Relaxed surfaces of C8Hf12As3 (P63/mcm)

Miller indices refer to the conventional cell with roughly a = 5.8 Å, c = 23.1 Å. A slab's termination, or an adsorbate's site, needn't be the most stable one. Unless it was free, the lattice is the bulk crystal's, which may come from another functional.

A (0001) slab with Hf2 beyond the crystal's formula (12 As, 32 C and 50 Hf atoms), relaxed in r2SCAN:
94
Lattice="5.8277 0 0 0 10.0938 0 0 0 41.7579" pbc="T T F"
Hf 4.656 8.368 8.417
As 1.135 8.404 9.234
As 3.913 0.553 9.259
As 3.91 6.089 9.273
Hf 5.785 6.746 11.182
Hf 2.92 8.404 11.16
Hf 5.782 10.065 11.236
Hf 2.853 1.692 11.306
Hf 5.714 3.371 11.272
Hf 2.851 5.027 11.375
C 1.93 0.002 12.412
C 4.79 1.7 12.448
C 1.804 3.35 12.434
C 1.917 6.725 12.422
C 4.856 8.405 12.415
C 4.802 5.027 12.47
Hf 1.003 8.333 13.736
Hf 0.94 1.733 13.783
Hf 3.863 3.279 13.807
Hf 0.812 5.051 13.784
Hf 3.905 6.824 13.761
Hf 3.759 10.084 13.767
C 2.861 1.672 15.128
C 5.77 3.363 15.13
C 5.786 6.736 15.118
C 2.877 8.407 15.113
Hf 1.836 3.273 16.446
Hf 1.849 6.823 16.443
Hf 4.768 8.328 16.445
Hf 1.998 10.093 16.445
Hf 4.755 1.764 16.451
Hf 4.911 5.048 16.452
C 0.928 1.688 17.794
C 3.84 3.355 17.794
C 0.912 5.046 17.791
C 3.846 6.74 17.788
C 0.932 8.401 17.789
C 3.827 10.092 17.793
Hf 5.78 0 18.939
Hf 2.867 5.046 18.936
Hf 2.866 1.682 19.015
Hf 5.781 3.363 19.017
Hf 5.781 6.729 19.014
Hf 2.868 8.412 19.012
As 1.876 0 20.88
As 4.82 1.665 20.88
As 1.906 3.381 20.878
As 4.79 5.047 20.878
As 1.906 6.712 20.878
As 4.82 8.428 20.88
Hf 2.867 1.682 22.744
Hf 5.782 3.365 22.746
Hf 5.78 6.729 22.743
Hf 2.867 8.41 22.741
Hf 2.866 5.047 22.819
Hf 5.781 10.093 22.822
C 3.826 -0.001 23.967
C 0.932 1.694 23.97
C 3.846 3.354 23.969
C 0.913 5.045 23.965
C 3.841 6.735 23.963
C 0.926 8.402 23.964
Hf 1.997 0.001 25.306
Hf 4.763 1.776 25.314
Hf 1.855 3.281 25.313
Hf 4.912 5.046 25.313
Hf 1.841 6.811 25.307
Hf 4.75 8.32 25.311
C 2.872 1.689 26.64
C 5.791 3.36 26.645
C 5.775 6.719 26.63
C 2.856 8.41 26.628
Hf 3.726 0.004 27.974
Hf 0.992 1.777 27.997
Hf 3.917 3.286 28.022
Hf 0.845 5.038 27.991
Hf 3.853 6.78 27.975
Hf 0.95 8.326 27.951
C 4.831 1.678 29.336
C 1.942 3.358 29.343
C 4.844 5.049 29.346
C 1.876 6.747 29.309
C 4.717 8.397 29.324
C 1.888 10.074 29.288
Hf 5.765 10.074 30.383
Hf 2.868 5.018 30.522
Hf 5.767 6.739 30.452
Hf 2.8 8.418 30.486
Hf 2.871 1.699 30.576
Hf 0.006 3.357 30.598
As 0.996 1.042 32.485
As 4.049 3.357 32.524
As 0.999 5.6 32.499
Hf 1.742 3.322 33.341

A (0001) slab with As3C6Hf12 beyond the crystal's formula (9 As, 22 C and 36 Hf atoms), relaxed in r2SCAN:
67
Lattice="5.8277 0 0 -2.9138 5.0469 0 0 0 46.8811" pbc="T T F"
Hf 1.949 0 7.533
Hf -0.974 1.687 7.533
Hf 1.94 3.359 7.533
C 3.884 0 8.741
C 0.972 1.683 8.741
C -1.942 3.364 8.741
Hf 0 0 9.982
Hf 2.914 1.682 9.994
Hf 0 3.365 9.994
As 1.932 0 11.898
As -0.966 1.673 11.898
As 1.948 3.374 11.898
Hf 0 0 13.837
Hf 2.914 1.682 13.772
Hf 0 3.365 13.772
C 3.877 0 14.994
C 0.976 1.69 14.994
C -1.938 3.357 14.994
Hf 2.043 0 16.335
Hf -1.022 1.77 16.335
Hf 1.892 3.277 16.335
C 2.914 1.682 17.671
C 0 3.365 17.671
Hf 3.785 0 19.007
Hf 1.022 1.769 19.007
Hf -1.892 3.278 19.007
C 1.953 0 20.349
C -0.976 1.691 20.349
C 1.937 3.356 20.349
Hf 0 0 21.497
Hf 2.914 1.682 21.57
Hf 0 3.365 21.57
As 3.905 0 23.441
As 0.961 1.665 23.441
As -1.952 3.382 23.441
Hf 2.914 1.682 25.311
Hf 0 3.365 25.311
Hf 0 0 25.384
C 1.953 0 26.532
C -0.976 1.691 26.532
C 1.937 3.356 26.532
Hf 3.785 0 27.874
Hf 1.022 1.769 27.874
Hf -1.892 3.278 27.874
C 2.914 1.682 29.21
C 0 3.365 29.21
Hf 2.043 0 30.546
Hf -1.022 1.77 30.546
Hf 1.892 3.277 30.546
C 3.877 0 31.887
C 0.976 1.69 31.887
C -1.938 3.357 31.887
Hf 0 0 33.044
Hf 2.914 1.682 33.109
Hf 0 3.365 33.109
As 1.932 0 34.983
As -0.966 1.673 34.983
As 1.948 3.374 34.983
Hf 0 0 36.899
Hf 2.914 1.682 36.887
Hf 0 3.365 36.887
C 3.884 0 38.14
C 0.972 1.683 38.14
C -1.942 3.364 38.14
Hf 1.949 0 39.348
Hf -0.974 1.687 39.348
Hf 1.94 3.359 39.348

A (0001) slab with As2C8Hf12 beyond the crystal's formula (8 As, 24 C and 36 Hf atoms), relaxed in r2SCAN:
68
Lattice="5.8277 0 0 -2.9138 5.0469 0 0 0 49.5519" pbc="T T F"
As 3.947 0 7.503
Hf 5.775 0 9.449
Hf 2.957 1.626 9.379
Hf 0.044 3.421 9.379
C 1.993 0 10.55
C 4.844 1.669 10.563
C 1.93 3.377 10.563
Hf 3.807 0 11.936
Hf 1.018 1.76 11.897
Hf -1.896 3.287 11.897
C 2.912 1.688 13.256
C -0.002 3.359 13.256
Hf 2.044 0 14.581
Hf -1.02 1.771 14.578
Hf 1.894 3.276 14.578
C 3.874 0 15.924
C 0.978 1.691 15.924
C -1.936 3.356 15.924
Hf 0.002 0 17.069
Hf 2.914 1.682 17.148
Hf 0.001 3.365 17.148
As 1.924 0 19.011
As -0.961 1.665 19.011
As 1.953 3.382 19.011
Hf 2.914 1.682 20.881
Hf 0 3.365 20.881
Hf 0 0 20.953
C 3.875 0 22.1
C 0.977 1.691 22.1
C -1.937 3.356 22.1
Hf 2.043 0 23.441
Hf -1.021 1.769 23.441
Hf 1.893 3.278 23.441
C 2.914 1.682 24.776
C 0 3.365 24.776
Hf 3.785 0 26.111
Hf 1.021 1.769 26.11
Hf -1.893 3.278 26.11
C 1.952 0 27.451
C -0.977 1.691 27.452
C 1.937 3.356 27.452
Hf 0 0 28.599
Hf 2.913 1.682 28.671
Hf 0 3.365 28.671
As 3.904 0 30.541
As 0.961 1.665 30.541
As 3.874 3.382 30.541
Hf 2.913 1.682 32.404
Hf -0.001 3.365 32.404
Hf 5.825 0 32.483
C 1.953 0 33.628
C 4.85 1.691 33.628
C 1.936 3.356 33.628
Hf 3.783 0 34.971
Hf 1.02 1.771 34.974
Hf 3.934 3.276 34.974
C 2.916 1.688 36.296
C 0.002 3.359 36.296
Hf 2.021 0 37.616
Hf 4.81 1.76 37.655
Hf 1.896 3.287 37.655
C 3.835 0 39.002
C 0.984 1.669 38.988
C -1.93 3.377 38.988
Hf 0.053 0 40.102
Hf 2.87 1.626 40.173
Hf -0.044 3.421 40.173
As 1.881 0 42.049

A (0001) slab with C8Hf12 beyond the crystal's formula (6 As, 24 C and 36 Hf atoms), relaxed in r2SCAN:
66
Lattice="5.8277 0 0 -2.9138 5.0469 0 0 0 45.8286" pbc="T T F"
Hf 2.914 1.682 7.532
Hf 0 3.365 7.532
Hf 0 0 7.599
C 1.953 0 8.684
C -0.977 1.692 8.684
C 1.937 3.355 8.684
Hf 3.799 0 10.048
Hf 1.014 1.757 10.048
Hf -1.9 3.29 10.048
C 2.914 1.682 11.397
C 0 3.365 11.397
Hf 2.045 0 12.712
Hf -1.022 1.771 12.712
Hf 1.892 3.276 12.712
C 3.874 0 14.063
C 0.977 1.692 14.063
C -1.937 3.355 14.063
Hf 0 0 15.205
Hf 2.914 1.682 15.283
Hf 0 3.365 15.283
As 1.923 0 17.148
As -0.961 1.665 17.148
As 1.952 3.382 17.148
Hf 2.914 1.682 19.017
Hf 0 3.365 19.017
Hf 0 0 19.09
C 3.875 0 20.237
C 0.976 1.691 20.237
C -1.937 3.356 20.237
Hf 2.043 0 21.579
Hf -1.022 1.769 21.579
Hf 1.892 3.278 21.579
C 2.914 1.682 22.914
C 0 3.365 22.914
Hf 3.785 0 24.249
Hf 1.022 1.769 24.249
Hf -1.892 3.278 24.249
C 1.953 0 25.591
C -0.976 1.691 25.591
C 1.937 3.356 25.591
Hf 0 0 26.738
Hf 2.914 1.682 26.811
Hf 0 3.365 26.811
As 3.905 0 28.68
As 0.961 1.665 28.68
As -1.952 3.382 28.68
Hf 2.914 1.682 30.546
Hf 0 3.365 30.546
Hf 0 0 30.624
C 1.953 0 31.766
C -0.977 1.692 31.766
C 1.937 3.355 31.766
Hf 3.783 0 33.117
Hf 1.022 1.771 33.117
Hf -1.892 3.276 33.117
C 2.914 1.682 34.432
C 0 3.365 34.432
Hf 2.028 0 35.781
Hf -1.014 1.757 35.781
Hf 1.9 3.29 35.781
C 3.874 0 37.144
C 0.977 1.692 37.144
C -1.937 3.355 37.144
Hf 0 0 38.23
Hf 2.914 1.682 38.296
Hf 0 3.365 38.296

A (0001) slab with As beyond the crystal's formula (7 As, 16 C and 24 Hf atoms), relaxed in r2SCAN:
47
Lattice="5.8277 0 0 -2.9138 5.0469 0 0 0 38.0346" pbc="T T F"
As 2.229 3.134 7.263
As 3.882 0.092 7.401
Hf 2.961 1.642 9.388
Hf 0.09 3.379 9.359
Hf 2.895 4.997 9.437
C -0.933 1.671 10.544
C -0.931 5.003 10.542
C 1.957 3.369 10.632
Hf 1.042 1.751 11.904
Hf -1.872 3.262 11.897
Hf 0.903 5.022 11.934
C 2.932 1.66 13.255
C 0.021 3.338 13.26
Hf -1.003 1.744 14.58
Hf 1.911 3.251 14.59
Hf -0.853 5.018 14.584
C 0.994 1.664 15.927
C -1.919 3.329 15.927
C 0.977 5.02 15.93
Hf 2.932 1.653 17.15
Hf -2.897 5.021 17.074
Hf 0.017 3.338 17.151
As -0.946 1.638 19.017
As 1.969 3.355 19.019
As -0.976 5.019 19.016
Hf 2.929 1.654 20.884
Hf 0.016 3.334 20.885
Hf 2.928 5.019 20.96
C 0.992 1.664 22.105
C 3.904 3.327 22.107
C 0.976 5.018 22.108
Hf -0.857 5.018 23.445
Hf 4.819 1.741 23.455
Hf 1.909 3.248 23.45
C 2.926 1.65 24.774
C 0.01 3.337 24.78
Hf 1.027 1.729 26.101
Hf 3.938 3.252 26.137
Hf 0.877 5.02 26.131
C -0.983 5.037 27.403
C 4.847 1.644 27.49
C 1.96 3.307 27.493
Hf 0.011 3.304 28.646
Hf -2.861 5.038 28.598
Hf 2.856 1.612 28.676
As 0.893 1.731 30.634
As -0.915 4.684 30.772

A (0001) slab with As6 beyond the crystal's formula (18 As, 32 C and 48 Hf atoms), relaxed in r2SCAN:
98
Lattice="5.8277 0 0 0 10.0938 0 0 0 38.0346" pbc="T T F"
As 1.195 2.07 7.194
As 3.496 3.425 7.224
As 1.218 4.746 7.227
As 4.109 7.116 7.194
As 0.582 8.472 7.224
As 4.131 9.793 7.227
Hf 0.003 0.005 9.442
Hf 2.929 1.651 9.352
Hf 5.794 3.363 9.352
Hf 2.917 5.052 9.442
Hf 0.015 6.698 9.352
Hf 2.88 8.409 9.352
C 4.851 1.689 10.565
C 1.935 3.353 10.577
C 4.865 5.046 10.566
C 1.937 6.736 10.565
C 4.849 8.4 10.577
C 1.951 10.093 10.566
Hf 1.024 1.773 11.904
Hf 3.921 3.271 11.909
Hf 0.872 5.031 11.909
Hf 3.938 6.82 11.904
Hf 1.007 8.318 11.909
Hf 3.786 10.078 11.909
C 2.915 1.672 13.251
C 5.818 3.359 13.251
C 0.001 6.719 13.251
C 2.904 8.406 13.251
Hf 4.803 1.763 14.587
Hf 1.888 3.27 14.59
Hf 4.954 5.041 14.587
Hf 1.89 6.81 14.587
Hf 4.802 8.317 14.59
Hf 2.04 10.088 14.587
C 0.973 1.685 15.926
C 3.885 3.347 15.925
C 0.957 5.037 15.925
C 3.887 6.732 15.926
C 0.971 8.394 15.925
C 3.871 10.084 15.925
Hf 2.91 5.04 17.077
Hf 5.824 10.087 17.077
Hf 2.91 1.673 17.151
Hf 5.822 3.357 17.151
Hf 5.824 6.72 17.151
Hf 2.908 8.404 17.151
As 4.863 1.658 19.017
As 1.949 3.374 19.017
As 4.833 5.04 19.017
As 1.949 6.705 19.017
As 4.862 8.421 19.017
As 1.919 10.087 19.017
Hf 2.91 1.673 20.884
Hf 5.822 3.357 20.884
Hf 5.824 6.72 20.884
Hf 2.908 8.404 20.884
Hf 2.91 5.04 20.958
Hf 5.824 10.087 20.958
C 0.973 1.685 22.108
C 3.885 3.347 22.109
C 0.957 5.037 22.109
C 3.887 6.732 22.108
C 0.971 8.394 22.109
C 3.871 10.084 22.109
Hf 4.803 1.763 23.447
Hf 1.888 3.27 23.444
Hf 4.954 5.041 23.447
Hf 1.89 6.81 23.447
Hf 4.802 8.317 23.444
Hf 2.04 10.088 23.447
C 2.915 1.672 24.783
C 5.818 3.359 24.783
C 0.001 6.719 24.783
C 2.904 8.406 24.783
Hf 1.024 1.773 26.13
Hf 3.921 3.271 26.126
Hf 0.872 5.031 26.125
Hf 3.938 6.82 26.13
Hf 1.007 8.318 26.126
Hf 3.786 10.078 26.125
C 4.851 1.689 27.469
C 1.935 3.353 27.457
C 4.865 5.046 27.469
C 1.937 6.736 27.469
C 4.849 8.4 27.457
C 1.951 10.093 27.469
Hf 0.003 0.005 28.593
Hf 2.917 5.052 28.593
Hf 2.929 1.651 28.683
Hf 5.794 3.363 28.683
Hf 0.015 6.698 28.683
Hf 2.88 8.409 28.683
As 1.195 2.07 30.84
As 3.496 3.425 30.81
As 1.218 4.746 30.808
As 4.109 7.116 30.84
As 0.582 8.472 30.81
As 4.131 9.793 30.808
